Relaxed surfaces of Cs2Ag2ZrTe4 (C222)

Miller indices refer to the conventional cell with roughly a = 6.5 Å, b = 15.2 Å, c = 6.5 Å. A slab's termination, or an adsorbate's site, needn't be the most stable one. Unless it was free, the lattice is the bulk crystal's, which may come from another functional.

A (010) slab (2 Ag, 2 Cs, 4 Te and 1 Zr atoms), relaxed in r2SCAN+rVV10:
9
Lattice="6.5432 0 0 0 6.5474 0 0 0 23.9836" pbc="T T F"
Cs 1.771 1.734 8.639
Te 4.984 1.555 10.381
Te 1.593 4.95 10.366
Ag 0 3.257 11.992
Zr 0 6.492 11.992
Ag 3.272 6.509 11.992
Te 1.559 1.555 13.603
Te 4.95 4.95 13.618
Cs 4.772 1.734 15.345

A (010) slab with H added as an adsorbate (2 Ag, 2 Cs, 1 H, 4 Te and 1 Zr atoms, net moment 1 μB), relaxed in r2SCAN+rVV10 with the first 6 atoms held:
10
Lattice="6.5432 0 0 0 6.5474 0 0 0 23.9836" pbc="T T F"
Cs 1.771 1.734 7.389
Te 4.984 1.555 9.131
Te 1.593 4.95 9.116
Ag 0 3.257 10.742
Zr 0 6.492 10.742
Ag 3.272 6.509 10.742
Te 1.686 1.682 12.263
Te 4.829 4.829 12.283
H 0.057 6.461 12.649
Cs 4.881 1.629 14.073

A (010) slab with H added as an adsorbate (2 Ag, 2 Cs, 1 H, 4 Te and 1 Zr atoms, net moment 1 μB), relaxed in r2SCAN+rVV10 with the first 6 atoms held:
10
Lattice="6.5432 0 0 0 6.5474 0 0 0 23.9836" pbc="T T F"
Cs 1.771 1.734 7.389
Te 4.984 1.555 9.131
Te 1.593 4.95 9.116
Ag 0 3.257 10.742
Zr 0 6.492 10.742
Ag 3.272 6.509 10.742
H 0.655 4.795 11.634
Te 1.553 1.553 12.359
Te 4.803 5.041 12.445
Cs 4.766 1.807 14.125

A (010) slab with H added as an adsorbate (2 Ag, 2 Cs, 1 H, 4 Te and 1 Zr atoms, net moment 1 μB), relaxed in r2SCAN+rVV10 with the first 6 atoms held:
10
Lattice="6.5432 0 0 0 6.5474 0 0 0 23.9836" pbc="T T F"
Cs 1.771 1.734 7.389
Te 4.984 1.555 9.131
Te 1.593 4.95 9.116
Ag 0 3.257 10.742
Zr 0 6.492 10.742
Ag 3.272 6.509 10.742
Te 1.586 1.564 12.385
Te 4.98 4.968 12.425
H 1.352 1.184 14.223
Cs 4.788 1.726 14.235

A (010) slab with H added as an adsorbate (2 Ag, 2 Cs, 1 H, 4 Te and 1 Zr atoms, net moment 1 μB), relaxed in r2SCAN+rVV10 with the first 6 atoms held:
10
Lattice="6.5432 0 0 0 6.5474 0 0 0 23.9836" pbc="T T F"
Cs 1.771 1.734 7.389
Te 4.984 1.555 9.131
Te 1.593 4.95 9.116
Ag 0 3.257 10.742
Zr 0 6.492 10.742
Ag 3.272 6.509 10.742
H 2.721 2.764 11.838
Te 1.598 1.58 12.446
Te 4.956 4.953 12.436
Cs 4.852 1.731 14.13
